Relaxed surfaces of Zr3O (P6322)

Miller indices refer to the conventional cell with roughly a = 5.7 Å, c = 5.2 Å. A slab's termination, or an adsorbate's site, needn't be the most stable one. Unless it was free, the lattice is the bulk crystal's, which may come from another functional.

A (0001) slab with O beyond the crystal's formula (6 O and 15 Zr atoms), relaxed in r2SCAN:
21
Lattice="5.6504 0 0 -2.8252 4.8934 0 0 0 27.9917" pbc="T T F"
O 0 3.262 7.862
Zr 0.95 1.706 8.842
Zr -1.823 3.217 8.842
Zr 0.873 4.863 8.842
O 2.825 1.631 10.137
Zr -0.953 1.68 11.371
Zr 1.847 3.228 11.371
Zr -0.894 4.879 11.371
O 0 3.262 12.682
Zr 3.727 0 13.996
Zr 0.961 1.665 13.996
Zr -1.864 3.228 13.996
O 2.825 1.631 15.309
Zr 1.932 0.014 16.621
Zr 4.672 1.666 16.621
Zr 1.872 3.213 16.621
O 0 3.262 17.855
Zr 3.698 0.03 19.15
Zr 1.002 1.676 19.15
Zr 3.775 3.187 19.15
O 2.825 1.631 20.13

A (0001) slab (8 O and 24 Zr atoms), relaxed in r2SCAN:
32
Lattice="5.6504 0 0 0 9.7868 0 0 0 25.3934" pbc="T T F"
O 2.822 1.643 7.892
O 0.008 6.511 7.876
Zr 1.979 0.026 8.818
Zr 1.817 6.581 8.828
Zr 4.689 8.068 8.834
Zr 4.673 1.63 8.873
Zr 1.913 3.226 8.861
Zr 4.714 4.937 8.879
O 2.822 8.154 10.132
Zr 3.701 0.023 11.356
Zr 0.967 1.613 11.362
Zr 3.728 3.257 11.364
Zr 0.928 4.91 11.366
Zr 3.807 6.576 11.371
Zr 0.96 8.085 11.361
O 2.84 1.631 12.698
O 5.635 6.524 12.696
Zr 1.898 0.016 14.027
Zr 4.669 1.683 14.022
Zr 1.865 3.192 14.032
Zr 4.774 4.916 14.038
Zr 1.859 6.506 14.032
Zr 4.748 8.15 14.029
O 0.003 3.26 15.261
Zr 3.761 0.044 16.514
Zr 3.802 6.524 16.52
Zr 0.912 8.119 16.532
Zr 1.008 1.688 16.565
Zr 3.787 3.175 16.56
Zr 0.846 4.919 16.575
O 2.818 1.617 17.517
O 0.003 6.536 17.501

A (0001) slab with Zr3 beyond the crystal's formula (5 O and 18 Zr atoms), relaxed in r2SCAN:
23
Lattice="5.6504 0 0 -2.8252 4.8934 0 0 0 30.5901" pbc="T T F"
O 2.825 1.631 7.906
Zr 1.907 0.041 8.859
Zr 4.661 1.631 8.859
Zr 1.907 3.221 8.859
Zr 3.754 0.03 11.369
Zr 0.974 1.627 11.369
Zr 3.747 3.236 11.369
O 2.825 1.631 12.698
Zr 1.926 0 13.997
Zr -0.963 1.668 13.997
Zr 1.862 3.226 13.997
O 0 3.262 15.295
Zr 3.725 0 16.594
Zr 0.963 1.668 16.594
Zr -1.862 3.226 16.594
O 2.825 1.631 17.892
Zr 1.896 0.03 19.221
Zr 4.676 1.627 19.221
Zr 1.903 3.236 19.221
Zr 3.743 0.041 21.731
Zr 0.989 1.631 21.731
Zr 3.743 3.221 21.731
O 2.825 1.631 22.684

A (0001) slab with Zr6 beyond the crystal's formula (8 O and 30 Zr atoms), relaxed in r2SCAN:
38
Lattice="5.6504 0 0 0 9.7868 0 0 0 27.9917" pbc="T T F"
O 5.639 6.514 7.872
Zr 4.805 4.862 8.798
Zr 4.704 8.113 8.775
Zr 1.864 0.043 8.942
Zr 4.791 1.612 8.856
Zr 1.902 3.25 8.945
Zr 1.815 6.512 8.86
O 5.64 3.262 10.155
Zr 3.74 0.01 11.346
Zr 3.801 6.515 11.331
Zr 0.902 8.15 11.337
Zr 0.971 1.691 11.41
Zr 3.774 3.192 11.361
Zr 0.877 4.907 11.385
O 2.817 1.624 12.694
O 0.006 6.534 12.679
Zr 1.942 0 13.996
Zr 4.681 1.669 14.003
Zr 1.863 3.225 14.01
Zr 4.729 4.893 13.996
Zr 1.863 6.562 13.982
Zr 4.681 8.118 13.989
O 0.006 3.253 15.312
O 2.817 8.162 15.298
Zr 0.877 4.88 16.607
Zr 3.774 6.595 16.631
Zr 0.971 8.096 16.582
Zr 3.74 9.777 16.645
Zr 0.902 1.637 16.655
Zr 3.801 3.272 16.661
O 5.64 6.525 17.837
Zr 1.902 6.537 19.047
Zr 1.864 9.744 19.05
Zr 1.815 3.274 19.132
Zr 4.791 8.175 19.136
Zr 4.704 1.674 19.217
Zr 4.805 4.925 19.194
O 5.639 3.273 20.12

A (0001) slab (8 O and 24 Zr atoms), relaxed in r2SCAN:
32
Lattice="5.6504 0 0 0 9.7868 0 0 0 25.3934" pbc="T T F"
O 0 6.526 7.841
Zr 4.775 1.652 8.835
Zr 4.802 4.881 8.789
Zr 1.806 6.601 8.825
Zr 4.652 8.079 8.767
Zr 1.839 0.018 8.931
Zr 1.897 3.259 8.927
O 5.637 3.267 10.145
O 2.84 8.138 10.132
Zr 3.725 0.009 11.344
Zr 0.97 1.677 11.385
Zr 3.772 3.217 11.355
Zr 0.889 4.909 11.38
Zr 3.799 6.544 11.366
Zr 0.962 8.104 11.384
O 2.825 1.619 12.697
O 0 6.528 12.697
Zr 1.925 0.009 14.049
Zr 4.68 1.677 14.008
Zr 1.878 3.217 14.039
Zr 4.761 4.909 14.014
Zr 1.851 6.544 14.028
Zr 4.689 8.104 14.009
O 0.013 3.267 15.248
O 2.81 8.138 15.261
Zr 3.812 0.018 16.462
Zr 3.754 3.259 16.466
Zr 0.876 1.652 16.558
Zr 0.849 4.881 16.604
Zr 3.844 6.601 16.569
Zr 0.998 8.079 16.626
O 0 6.526 17.553

A (0001) slab with Zr12 beyond the crystal's formula (6 O and 30 Zr atoms), relaxed in r2SCAN:
36
Lattice="5.6504 0 0 0 9.7868 0 0 0 27.9917" pbc="T T F"
O 5.649 6.524 7.889
Zr 4.72 4.91 8.803
Zr 4.724 8.139 8.799
Zr 4.786 1.627 8.918
Zr 1.818 6.522 8.862
Zr 1.878 0.043 8.954
Zr 1.867 3.225 8.958
Zr 0.923 4.915 11.348
Zr 3.812 6.52 11.339
Zr 0.917 8.136 11.341
Zr 3.748 0.026 11.36
Zr 0.966 1.634 11.418
Zr 3.751 3.231 11.358
O 2.831 1.638 12.708
O 0.009 6.521 12.677
Zr 1.936 0 13.996
Zr 4.68 1.67 14.027
Zr 1.871 3.228 14.026
Zr 4.765 4.893 13.996
Zr 1.871 6.558 13.965
Zr 4.68 8.117 13.965
O 0.009 3.266 15.315
O 2.831 8.149 15.283
Zr 0.923 4.872 16.644
Zr 3.751 6.556 16.634
Zr 0.966 8.152 16.573
Zr 3.748 9.76 16.632
Zr 0.917 1.651 16.651
Zr 3.812 3.267 16.653
Zr 1.867 6.562 19.034
Zr 1.878 9.743 19.037
Zr 1.818 3.265 19.13
Zr 4.786 8.16 19.074
Zr 4.724 1.648 19.192
Zr 4.72 4.876 19.189
O 5.649 3.263 20.102
